Relaxed structures: amorphous SiO2/HfO2 with an oxide layer of 50% B and 50% Sn

Each slab has the added oxide between SiO2 below and HfO2 above. Learned potentials melted, quenched and relaxed it. DFT then relaxed only its middle, for up to 12 steps.

A slab (B4Hf24O110Si24Sn4), relaxed in r2SCAN:
166
Lattice="10.5 0 0 0 10.5 0 0 0 29" pbc="T T F"
O 1.678 7.81 5.154
O 2.26 10.498 5.387
O 1.025 2.388 5.597
O 9.948 6.637 5.62
O 1.518 5.007 5.652
O 4.038 8.484 5.806
O 7.526 5.428 5.925
Si 1.042 6.544 5.936
Si 2.509 8.99 5.912
Si 2.102 1.363 6.262
O 3.497 2.172 6.252
O 5.747 3.474 6.327
O 9.637 4.157 6.345
O 5.216 6.1 6.287
O 5.687 0.768 6.412
Si 0.705 3.779 6.372
Si 9.001 5.64 6.474
Si 6.244 4.941 6.773
Si 4.938 7.596 6.815
Si 4.978 2.168 6.867
O 6.199 8.6 7.087
O 1.365 6.654 7.535
O 2.074 9.091 7.465
Si 6.011 10.142 7.553
O 1.629 1.094 7.811
O 0.963 3.523 7.974
O 8.922 6.267 7.966
O 7.383 0.137 8.221
O 4.189 7.248 8.183
O 9.574 1.588 8.27
O 6.573 4.87 8.38
O 4.911 2.234 8.51
Si 1.471 7.997 8.46
Si 0.591 2.062 8.614
O 4.709 10.22 8.579
O 10.448 8.305 8.887
Si 8.236 1.189 9.089
O 2.9 4.766 9.164
Si 9.569 7 9.225
O 7.399 2.531 9.376
Si 3.446 6.348 9.378
Si 4.394 1.06 9.531
O 2.293 7.465 9.74
Si 6.861 4.002 9.76
O 3.081 1.913 9.908
O 10.36 5.788 10.039
O 0.894 2.69 10.133
Si 2.428 3.407 10.11
O 8.734 0.466 10.435
O 8.49 7.2 10.447
O 5.565 3.887 10.738
O 7.998 4.637 10.731
O 4.374 6.192 10.697
O 4.878 0.567 11.005
Si 9.079 5.772 11.064
O 3.024 3.97 11.523
Si 4.45 4.778 11.511
Si 8.914 0.477 12.038
Si 4.293 0.151 12.479
O 8.778 2.038 12.531
O 3.828 9.061 12.474
O 10.359 10.385 12.481
O 9.639 5.746 12.558
O 7.66 10.197 12.663
O 3.007 1.049 12.918
O 4.795 5.11 13.057
B 9.575 2.754 13.348
O 5.508 0.216 13.545
B 3.142 8.479 13.49
Sn 1.229 0.653 13.68
O 0.358 2.505 13.657
B 6.755 10.135 13.694
O 3.349 7.196 13.913
O 8.877 3.83 14.037
Si 9.046 5.52 14.03
O 2.191 9.194 14.206
Si 3.881 5.703 14.25
O 8.027 6.646 14.438
O 2.609 4.733 14.498
O 7.088 9.491 14.831
O 10.144 5.469 15.299
O 10.158 7.994 15.539
O 0.724 0.223 15.571
O 4.705 5.783 15.644
O 7.175 4.591 15.974
Hf 8.027 8.188 15.954
Sn 1.496 4.59 16.069
Hf 8.784 3.495 16.229
B 10.28 6.728 16.232
Hf 1.509 8.746 16.157
O 8.038 1.779 16.354
O 0.392 2.967 16.357
Si 6.099 5.619 16.522
O 1.187 6.584 16.586
O 6.545 7.144 16.776
O 2.728 0.899 17.182
O 9.257 6.663 17.215
O 3.002 8.274 17.447
Sn 0.771 1.161 17.459
O 8.309 9.501 17.499
O 2.659 4.532 17.663
O 0.713 9.549 17.823
O 5.493 5.031 17.912
Hf 7.377 0.93 18.049
O 5.678 2.171 17.963
O 9.167 4.158 18.09
O 5.731 10.104 18.101
Hf 3.714 6.416 18.175
Sn 4.168 0.889 18.486
O 9.483 1.134 18.52
O 0.991 2.423 19.093
Hf 9.168 6.12 19.201
O 4.941 7.328 19.308
Hf 9.382 9.325 19.326
Hf 5.786 3.674 19.448
O 2.308 6.742 19.419
O 10.492 7.649 19.504
O 7.896 7.704 19.489
Hf 1.97 8.687 19.474
O 7.527 2.415 19.553
O 3.861 2.499 19.648
Hf 2.304 3.879 19.589
Hf 6.162 8.722 19.553
Hf 9.477 2.972 19.673
O 3.736 9.98 19.887
O 0.298 4.783 20.006
O 4.068 4.916 20.009
O 7.589 4.976 20.029
O 7.607 10.272 19.997
O 0.587 10.147 20.126
O 9.263 8.944 21.649
O 2.26 3.689 21.662
O 5.763 3.689 21.663
O 9.263 3.69 21.665
O 2.262 8.939 21.65
O 5.76 8.941 21.651
O 2.261 0.965 21.845
O 5.762 0.965 21.849
O 9.262 0.97 21.847
O 9.263 6.216 21.845
O 2.262 6.213 21.856
O 5.763 6.213 21.855
Hf 0.511 5.098 22.145
Hf 4.012 5.099 22.147
Hf 7.513 5.098 22.147
Hf 4.011 10.349 22.131
Hf 0.511 10.35 22.133
Hf 7.512 10.352 22.132
Hf 2.262 2.431 23.241
Hf 5.762 2.431 23.243
Hf 9.262 2.432 23.245
Hf 2.262 7.687 23.238
Hf 5.763 7.688 23.237
Hf 9.263 7.686 23.232
O 0.513 3.724 23.617
O 4.011 3.724 23.616
O 7.511 3.724 23.619
O 0.511 8.977 23.603
O 4.01 8.978 23.604
O 7.508 8.977 23.601
O 0.512 1.282 23.663
O 4.01 1.282 23.661
O 7.512 1.282 23.665
O 0.507 6.537 23.667
O 4.012 6.537 23.67
O 7.516 6.538 23.667

A slab (B4Hf24O110Si24Sn4), relaxed in r2SCAN:
166
Lattice="10.5 0 0 0 10.5 0 0 0 29" pbc="T T F"
O 0.426 2.668 5.133
O 5.72 2.302 5.198
O 3.056 2.138 5.255
O 8.345 2.953 5.286
O 6.562 4.777 5.764
Si 6.883 3.196 5.893
Si 4.426 1.811 6.046
Si 9.728 3.36 5.994
Si 1.737 2.535 6.089
O 10.031 4.957 6.119
O 4.343 6.039 6.088
O 3.531 8.483 6.167
O 1.696 6.511 6.267
O 4.562 0.267 6.423
Si 3.181 6.99 6.668
Si 5.746 5.693 6.813
O 1.871 3.975 6.858
Si 0.891 5.282 6.959
O 1.403 1.349 7.165
O 6.633 6.939 7.301
Si 4.098 9.515 7.289
O 4.299 2.592 7.469
O 6.863 2.815 7.488
O 9.836 2.84 7.548
O 9.449 0.381 8.023
Si 0.095 1.511 8.121
O 5.412 4.876 8.174
O 5.341 8.984 8.178
Si 5.512 3.273 8.288
O 3.284 7.019 8.303
O 7.892 8.933 8.35
O 2.936 9.624 8.441
O 0.522 5.616 8.497
Si 6.588 8.017 8.505
Si 8.381 10.269 9.058
Si 2.716 8.25 9.269
O 1.15 7.926 9.514
O 0.527 1.576 9.636
O 7.1 0.63 9.705
O 5.586 2.956 9.847
Si 0.625 6.429 9.884
O 6.497 7.444 10.01
O 9.628 6.452 10.469
O 8.95 10.032 10.575
O 3.387 8.467 10.732
O 2.554 0.458 10.978
Si 1.15 1.287 11.072
O 1.589 5.919 11.144
Si 7.669 0.334 11.248
Si 5.34 3.759 11.223
O 5.943 5.242 11.229
O 3.755 3.873 11.431
Si 6.436 6.74 11.465
O 1.39 2.775 11.624
Si 3.031 9.643 11.813
Si 9.404 6.841 12.033
O 0.157 0.522 12.069
O 7.949 1.639 12.14
O 10.008 8.305 12.241
O 6.884 9.762 12.18
O 7.836 6.721 12.275
O 5.952 2.895 12.418
Si 2.683 3.235 12.433
O 5.488 7.562 12.51
Si 1.387 5.792 12.779
O 1.831 9.285 12.813
Si 0.239 9.603 12.846
O 4.317 9.864 12.777
B 7.202 2.522 12.9
O 10.274 5.818 12.971
Si 5.711 9.094 13.048
O 3.25 1.991 13.267
O 2.151 4.458 13.38
O 2.09 6.915 13.689
O 7.689 3.179 13.969
O 6.074 1.037 14.275
O 10.105 9.81 14.273
O 6.02 8.9 14.686
Sn 4.34 1.863 14.861
B 2.35 7.264 14.989
O 6.69 5.852 15.31
O 4.817 3.736 15.404
O 3.531 6.586 15.556
Hf 7.209 3.893 15.736
O 1.664 8.151 15.693
O 2.485 2.525 15.774
O 0.099 2.777 15.834
O 1.004 5.021 15.801
Hf 5.576 7.246 15.819
B 1.202 1.98 15.938
B 10.435 4.167 15.853
Sn 2.95 4.56 15.948
O 9.12 4.606 15.945
Sn 6.755 0.308 15.984
Hf 10.37 9.063 16.066
O 9.305 7.479 16.297
O 1.124 0.681 16.355
O 4.721 0.695 16.462
O 8.608 10.323 16.608
O 7.296 2.113 16.774
O 6.458 7.712 17.457
Hf 8.548 6.187 17.572
O 3.283 4.65 17.84
O 7.035 4.754 17.756
O 0.034 9.449 18.078
O 6.505 10.349 18.132
O 3.085 9.777 18.228
O 10.019 5.139 18.295
Hf 1.378 0.504 18.426
Sn 8.449 0.897 18.413
Hf 4.577 0.755 18.54
O 10.343 1.832 18.68
O 2.786 1.865 18.867
O 5.188 2.527 19.166
O 8.454 7.513 19.212
Hf 6.593 8.613 19.409
O 8.094 2.484 19.522
Hf 9.992 3.725 19.634
Hf 3.288 3.755 19.563
Hf 6.63 3.917 19.588
O 4.901 7.6 19.594
O 1.442 7.432 19.659
Hf 10.244 8.42 19.767
Hf 3.144 8.457 19.764
O 8.464 10.019 19.971
O 1.403 4.318 20.127
O 4.911 10.092 20.139
O 4.896 4.844 20.196
O 8.358 4.865 20.232
O 1.317 10.013 20.199
O 3.143 3.599 21.79
O 6.65 3.597 21.793
O 10.141 3.599 21.793
O 6.646 8.846 21.785
O 3.142 8.851 21.783
O 10.14 8.85 21.782
O 3.144 0.877 21.979
O 6.643 0.874 21.974
O 10.14 0.877 21.977
O 3.14 6.123 21.986
O 6.643 6.123 21.985
O 10.138 6.124 21.985
Hf 1.388 5.01 22.276
Hf 4.891 5.011 22.277
Hf 8.39 5.006 22.28
Hf 1.39 10.263 22.263
Hf 4.892 10.26 22.267
Hf 8.392 10.257 22.263
Hf 3.143 2.346 23.372
Hf 6.644 2.339 23.372
Hf 10.14 2.342 23.372
Hf 3.139 7.599 23.369
Hf 6.641 7.596 23.372
Hf 10.139 7.598 23.369
O 1.393 3.636 23.747
O 4.89 3.637 23.747
O 1.388 8.89 23.735
O 4.887 8.891 23.741
O 8.391 8.889 23.741
O 1.391 1.195 23.791
O 4.896 1.195 23.795
O 8.39 1.19 23.793
O 8.392 3.634 23.755
O 1.388 6.449 23.799
O 8.389 6.447 23.802
O 4.891 6.451 23.799

A slab (B4Hf24O110Si24Sn4), relaxed in r2SCAN:
166
Lattice="10.5 0 0 0 10.5 0 0 0 29" pbc="T T F"
O 8.34 2.939 5.131
O 9.342 5.638 5.371
O 2.795 9.296 5.561
O 4.373 0.968 5.719
O 0.444 3.66 5.729
O 0.24 7.899 5.695
Si 9.357 4.074 5.817
O 2.63 5.498 5.836
O 7.881 7.636 6.092
O 5.598 9.187 6.141
Si 9.432 7.019 6.238
O 2.979 3.093 6.336
O 5.832 3.13 6.26
Si 4.148 9.952 6.267
O 5.072 6.774 6.429
Si 1.552 8.604 6.434
Si 7.42 2.819 6.54
Si 1.805 4.212 6.461
Si 4.413 2.364 6.568
Si 6.339 7.835 6.706
Si 3.541 6.37 6.884
O 8.438 3.956 7.215
O 2.469 7.542 7.299
O 0.802 9.751 7.298
O 7.462 1.465 7.473
O 9.897 6.681 7.778
O 1.189 4.68 7.918
O 3.784 10.035 7.859
O 4.423 2.023 8.156
O 3.766 5.393 8.159
O 6.7 7.83 8.283
Si 0.62 0.262 8.537
O 9.77 1.144 8.523
O 1.883 1.278 8.537
Si 3.447 0.871 8.721
Si 0.252 5.694 8.779
Si 8.202 1.289 8.927
O 5.968 4.342 9.345
Si 4.577 5.167 9.53
O 9.534 5.029 9.608
O 7.708 2.541 9.78
Si 6.334 7.586 9.841
O 1.153 6.392 9.946
O 0.684 9.831 9.856
O 8.027 0.094 10.037
O 5.054 6.618 10.052
O 3.747 0.622 10.26
Si 6.793 3.599 10.542
O 7.717 6.993 10.453
O 3.687 4.359 10.623
O 5.847 8.942 10.57
Si 8.697 5.747 10.8
O 7.792 4.555 11.356
Si 0.879 6.62 11.548
Si 0.745 9.643 11.454
Si 8.376 0.173 11.638
O 5.716 3.085 11.649
Si 3.355 0.685 11.821
O 9.804 6.295 11.855
O 1.205 8.162 11.859
Si 4.192 3.584 11.981
O 9.736 9.857 12.01
O 1.849 0.149 12.076
O 8.674 1.685 12.177
Si 5.745 9.289 12.153
O 3.373 2.226 12.312
O 1.773 5.725 12.529
O 7.132 10.085 12.49
O 4.494 10.268 12.526
O 5.658 7.94 13.004
O 3.993 4.597 13.23
O 6.893 5.318 13.59
Si 2.76 5.521 13.809
Sn 9.121 1.985 14.048
O 0.513 1.969 14.414
B 7.911 4.969 14.395
O 3.289 6.953 14.373
Sn 6.532 7.049 14.509
O 8.632 3.825 14.588
O 2.017 4.746 15.017
O 7.687 1.164 15.051
O 7.494 8.584 15.182
O 8.198 5.902 15.401
O 4.581 9.477 15.631
Hf 6.722 10.196 15.832
B 4.036 0.226 16.03
O 2.73 0.503 15.958
O 5.373 6.698 16.108
Sn 3.51 7.689 16.196
Sn 1.222 1.846 16.254
O 5.086 1.062 16.441
O 1.389 7.147 16.411
O 6.611 3.79 16.539
O 10.35 0.506 16.736
O 10.394 3.663 16.78
Hf 8.52 4.472 16.884
Hf 1.467 4.979 16.917
B 0.211 7.462 17.027
O 10.173 8.679 17.207
O 2.4 3.071 17.301
O 3.387 5.808 17.449
Hf 5.397 5.118 17.51
B 0.212 9.937 17.504
O 10.096 6.285 17.574
O 7.338 0.054 17.658
Hf 6.284 2.069 17.84
O 3.358 8.613 17.91
O 8.232 2.809 18.186
O 7.432 5.673 18.155
O 4.794 3.297 18.338
O 1.03 10.101 18.556
O 1.441 5.114 19.026
O 0.916 2.365 19.316
O 5.212 6.008 19.28
Hf 2.871 2.742 19.398
O 6.451 8.458 19.494
O 6.15 1.196 19.634
Hf 3.138 6.266 19.581
Hf 2.59 9.465 19.57
Hf 9.585 2.626 19.657
Hf 10.435 6.34 19.704
O 1.397 7.632 19.731
Hf 7.333 10.204 19.685
Hf 7.022 6.693 19.844
O 3.368 0.883 19.974
O 8.936 7.628 20.137
O 9.006 0.809 20.206
O 9.334 4.585 20.192
O 3.534 4.409 20.301
O 3.827 8.004 20.334
O 2.425 2.696 21.844
O 7.676 2.696 21.834
O 2.426 6.195 21.845
O 7.677 6.195 21.834
O 2.425 9.697 21.845
O 7.676 9.697 21.835
O 4.951 2.691 22.039
O 10.203 2.693 22.034
O 4.951 6.19 22.038
O 10.204 6.193 22.032
O 4.95 9.691 22.039
O 10.202 9.691 22.036
Hf 3.837 0.942 22.331
Hf 9.09 0.942 22.319
Hf 3.837 4.441 22.331
Hf 9.09 4.442 22.319
Hf 3.839 7.941 22.329
Hf 9.09 7.941 22.319
Hf 1.172 2.691 23.427
Hf 6.427 2.69 23.421
Hf 1.172 6.191 23.426
Hf 6.426 6.19 23.42
Hf 1.173 9.69 23.427
Hf 6.427 9.69 23.421
O 0.026 0.941 23.847
O 2.467 0.945 23.803
O 7.72 0.944 23.791
O 0.025 4.442 23.848
O 2.467 4.441 23.802
O 7.719 4.443 23.789
O 0.025 7.94 23.849
O 2.467 7.944 23.801
O 7.719 7.943 23.789
O 5.28 0.94 23.852
O 5.279 4.441 23.852
O 5.279 7.94 23.852

A slab (B4Hf24O110Si24Sn4), relaxed in r2SCAN:
166
Lattice="10.5 0 0 0 10.5 0 0 0 29" pbc="T T F"
O 6.88 1.986 5.245
O 9.453 3.037 5.235
O 0.9 5.006 5.339
O 8.8 5.603 5.46
O 7.811 8.13 5.48
O 8.746 0.333 5.618
O 3.539 5.602 5.636
O 6.226 5.941 5.739
Si 8.409 1.913 5.821
O 1.839 7.519 5.849
O 4.389 0.881 5.898
O 4.967 3.49 5.944
Si 9.922 4.499 5.855
Si 2.026 5.938 6.102
Si 7.684 6.596 6.082
O 2.057 10.131 6.15
Si 5.539 1.998 6.168
O 10.185 8.838 6.168
Si 8.664 9.329 6.229
Si 4.941 5.082 6.255
Si 1.22 8.806 6.592
Si 3.386 0.126 6.939
O 8.416 2.32 7.392
O 10.035 4.465 7.484
O 3.985 9.291 7.625
O 5.978 1.661 7.714
O 1.813 5.718 7.703
O 7.998 6.759 7.696
O 8.048 9.364 7.749
O 4.933 5.23 7.858
O 3.024 1.074 8.182
O 1.264 8.725 8.213
O 1.68 3.224 8.281
Si 0.859 4.606 8.398
O 5.887 7.891 8.407
Si 7.259 2.281 8.508
Si 7.469 8.053 8.548
Si 4.512 8.521 8.926
O 6.787 3.732 9.026
Si 2.754 2.353 9.102
Si 5.275 4.292 9.122
O 4.155 3.137 9.335
O 3.6 7.257 9.396
O 7.678 1.377 9.743
O 0.39 4.947 9.881
O 7.938 8.268 10.101
O 5.261 5.317 10.354
O 4.713 9.341 10.375
O 2.059 1.992 10.53
Si 3.974 6.245 10.604
O 2.776 5.241 10.939
O 9.904 2.016 11.002
Si 8.383 1.508 11.178
Si 1.2 5.148 11.257
Si 0.885 2.273 11.612
Si 7.999 8.906 11.613
O 8.336 10.495 11.731
O 0.74 6.528 11.873
O 4.415 7.146 11.868
Si 4.938 8.684 11.863
O 7.521 2.628 12.024
O 0.952 3.815 12.147
O 6.501 8.716 12.251
O 9.023 8.14 12.583
O 1.078 1.281 12.851
B 7.497 3.646 12.927
O 6.548 4.646 12.96
O 4.097 9.212 13.175
Sn 0.304 7.685 13.306
O 1.206 9.346 13.786
O 8.445 3.656 13.931
Si 0.757 0.368 14.126
O 3.575 3.822 14.114
O 2.435 7.085 14.158
Si 3.627 8.242 14.389
O 9.671 0.375 14.495
Sn 6.509 5.948 14.528
O 5.457 2.374 14.657
B 4.752 3.546 14.701
O 10.194 6.588 14.795
O 4.754 7.032 14.771
O 6.832 0.472 15.019
B 6.545 1.761 15.194
Hf 3.208 5.482 15.261
O 1.576 0.991 15.387
Si 8.51 3.707 15.533
O 5.193 4.645 15.514
O 3.415 9.049 15.779
O 10.028 3.388 15.873
Sn 8.508 0.035 16.03
O 7.509 2.455 16.037
O 7.936 5.157 16.117
O 8.231 8.584 16.358
O 2.247 4.048 16.481
Hf 9.737 7.203 16.555
Hf 0.869 2.279 16.673
O 2.694 6.594 16.985
O 0.488 8.624 17.061
O 9.806 0.887 17.412
Hf 2.443 8.69 17.438
O 7.167 0.041 17.766
O 0.235 6.103 17.981
O 5.997 6.807 18.067
O 6.057 3.439 18.181
O 8.588 3.545 18.246
Sn 1.952 5.075 18.242
O 8.471 6.896 18.253
O 1.884 0.241 18.355
Hf 7.232 8.568 18.412
O 0.918 3.274 18.476
Hf 7.316 5.155 18.527
Hf 7.466 1.86 18.591
O 3.486 8.185 19.029
B 2.267 1.219 19.284
O 3.384 1.967 19.262
O 3.66 5.049 19.295
O 8.901 8.974 19.461
Hf 10.366 10.379 19.525
Hf 4.805 3.305 19.737
Hf 4.785 6.918 19.703
Hf 9.932 3.541 19.792
Hf 10.011 6.937 19.758
O 9.076 1.596 19.854
O 6.253 1.838 20.147
O 8.785 5.231 20.055
O 6.208 8.405 20.106
O 0.81 8.593 20.095
O 1.224 1.422 20.2
O 6.088 5.117 20.168
O 0.91 5.243 20.172
O 5.013 3.379 21.828
O 10.262 3.375 21.819
O 5.013 6.88 21.826
O 10.261 6.878 21.819
O 5.014 10.382 21.827
O 10.264 10.379 21.823
O 2.293 3.381 22.015
O 7.542 3.382 22.021
O 2.293 6.879 22.019
O 7.543 6.883 22.026
O 2.294 10.378 22.018
O 7.544 10.384 22.021
Hf 1.179 1.629 22.3
Hf 6.428 1.632 22.31
Hf 1.18 5.128 22.301
Hf 6.431 5.132 22.311
Hf 1.181 8.629 22.303
Hf 6.431 8.633 22.309
Hf 3.764 3.379 23.41
Hf 9.018 3.379 23.408
Hf 3.767 6.878 23.411
Hf 9.02 6.88 23.411
Hf 3.766 10.379 23.41
Hf 9.018 10.381 23.41
O 2.621 1.632 23.826
O 5.064 1.629 23.787
O 7.873 1.633 23.835
O 10.316 1.63 23.779
O 2.621 5.129 23.832
O 5.065 5.131 23.786
O 7.875 5.13 23.837
O 10.316 5.127 23.776
O 2.622 8.63 23.833
O 5.064 8.629 23.783
O 7.874 8.636 23.837
O 10.316 8.624 23.779

A slab (B4Hf24O110Si24Sn4), relaxed in r2SCAN:
166
Lattice="10.5 0 0 0 10.5 0 0 0 29" pbc="T T F"
O 8.595 2.858 5.198
O 0.786 3.398 5.374
O 10.207 0.818 5.462
O 5.875 2.416 5.519
O 2.65 5.409 5.536
O 3.262 2.797 5.673
O 3.583 8.041 5.746
O 1.741 9.798 5.738
Si 10.053 2.413 5.8
O 4.184 0.282 5.958
Si 7.246 3.088 6.099
Si 2.167 3.931 6.077
Si 4.482 1.883 6.203
O 9.866 8.601 6.156
O 5.073 6.066 6.31
O 7.477 7.368 6.348
Si 3.209 9.513 6.334
Si 0.245 10.005 6.272
O 7.181 4.684 6.381
Si 3.532 6.531 6.35
Si 6.567 6.095 6.885
Si 8.673 8.107 7.18
O 10.048 2.59 7.41
O 7.49 2.323 7.508
O 2.063 4.099 7.712
O 4.572 2.184 7.792
O 2.935 6.519 7.871
O 3.147 9.309 7.936
O 0.291 10.341 7.862
O 8.343 9.506 7.975
Si 8.811 2.454 8.43
O 8.938 7.068 8.449
O 6.499 6.269 8.506
Si 2.335 5.307 8.782
Si 9.527 10.202 8.872
O 9.002 1.143 9.347
Si 4.82 1.726 9.3
O 4.8 0.114 9.427
O 8.865 3.726 9.402
Si 7.671 6.814 9.518
Si 3.609 9.519 9.461
O 6.261 2.192 9.853
O 9.941 9.343 10.147
O 7.275 8.223 10.24
O 3.699 2.405 10.254
O 2.083 5.344 10.266
O 4.175 8.217 10.262
O 2.372 10.114 10.319
O 7.842 5.683 10.662
Si 8.6 4.246 10.914
Si 6.679 1.865 11.393
O 7.083 0.28 11.468
Si 7.19 9.147 11.601
O 7.785 3.04 11.708
O 9.955 4.64 11.686
O 0.067 7.316 11.659
Si 10.101 8.856 11.685
Si 3.766 2.409 11.891
Si 4.336 8.059 11.891
Si 2.272 10.23 11.943
O 5.323 2.047 12.294
O 0.742 9.844 12.346
O 2.745 1.225 12.401
O 3.435 3.876 12.432
O 4.042 6.544 12.37
O 5.849 8.548 12.352
O 8.616 8.956 12.376
Si 0.016 5.93 12.544
O 3.28 9.104 12.562
Si 3.12 5.35 13.035
O 1.543 5.64 13.003
O 9.51 6.208 13.752
O 3.482 5.288 14.624
O 7.147 4.866 14.824
O 10.144 9.774 14.879
O 4.685 0.114 15.22
B 6.798 3.671 15.425
O 0.141 4.203 15.404
Sn 9.039 5.25 15.444
B 0.766 10.147 15.365
O 5.42 3.499 15.525
O 2.748 2.855 15.725
Sn 4.97 5.54 15.982
O 3.884 7.564 15.974
Hf 5.413 8.961 15.98
O 1.817 10.444 15.956
O 7.675 2.953 16.109
O 7.314 9.775 16.098
Hf 4.292 1.783 16.153
Hf 1.877 4.584 16.21
O 6.326 6.99 16.313
Sn 9.049 8.872 16.33
O 1.708 6.672 16.427
O 9.034 6.962 16.417
B 2.686 7.522 16.737
O 3.667 5.022 17.378
O 3.425 1.006 17.742
O 8.657 4.872 17.66
O 10.438 9.301 17.71
O 5.816 1.626 17.822
O 2.698 8.417 17.824
O 6.071 4.871 17.911
O 5.343 9.139 17.891
O 8.42 1.361 18.028
O 1.135 4.22 18.091
Sn 7.304 6.53 18.139
Hf 7.347 3.153 18.185
O 8.013 8.483 18.202
Hf 1.854 10.293 18.234
O 1.052 1.751 18.409
Hf 7.117 10.341 18.433
B 1.589 3.083 18.922
O 3.04 3.149 19.314
Hf 4.376 4.933 19.342
Hf 10.046 5.017 19.409
Hf 9.796 1.437 19.536
Hf 4.444 1.454 19.475
Hf 4.209 8.313 19.508
O 8.728 3.277 19.647
O 8.64 6.556 19.622
O 5.849 6.856 19.636
Hf 9.717 8.425 19.553
O 3.354 6.564 19.709
O 3.259 10.147 19.757
O 5.751 3.199 19.867
O 0.534 6.781 19.914
O 0.623 10.146 19.942
O 8.595 10.216 19.868
O 5.871 10.445 19.979
O 0.694 3.26 20.068
O 4.704 1.484 21.601
O 9.954 1.49 21.595
O 4.7 4.988 21.599
O 9.948 4.99 21.596
O 4.702 8.488 21.602
O 9.951 8.482 21.599
O 1.979 1.483 21.797
O 7.231 1.484 21.788
O 1.977 4.984 21.802
O 7.227 4.984 21.789
O 1.979 8.478 21.8
O 7.229 8.485 21.79
Hf 0.865 3.233 22.083
Hf 6.113 3.233 22.08
Hf 0.863 6.731 22.089
Hf 6.113 6.734 22.079
Hf 0.866 10.231 22.082
Hf 6.113 10.235 22.083
Hf 3.45 1.482 23.187
Hf 8.7 1.484 23.178
Hf 3.451 4.982 23.188
Hf 8.697 4.983 23.18
Hf 3.451 8.48 23.189
Hf 8.698 8.483 23.181
O 9.992 10.237 23.549
O 2.302 3.232 23.613
O 4.744 3.233 23.553
O 7.55 3.234 23.606
O 9.991 3.236 23.552
O 2.304 6.731 23.619
O 4.747 6.734 23.555
O 7.551 6.734 23.605
O 9.992 6.733 23.56
O 2.302 10.23 23.612
O 4.744 10.236 23.558
O 7.552 10.235 23.607
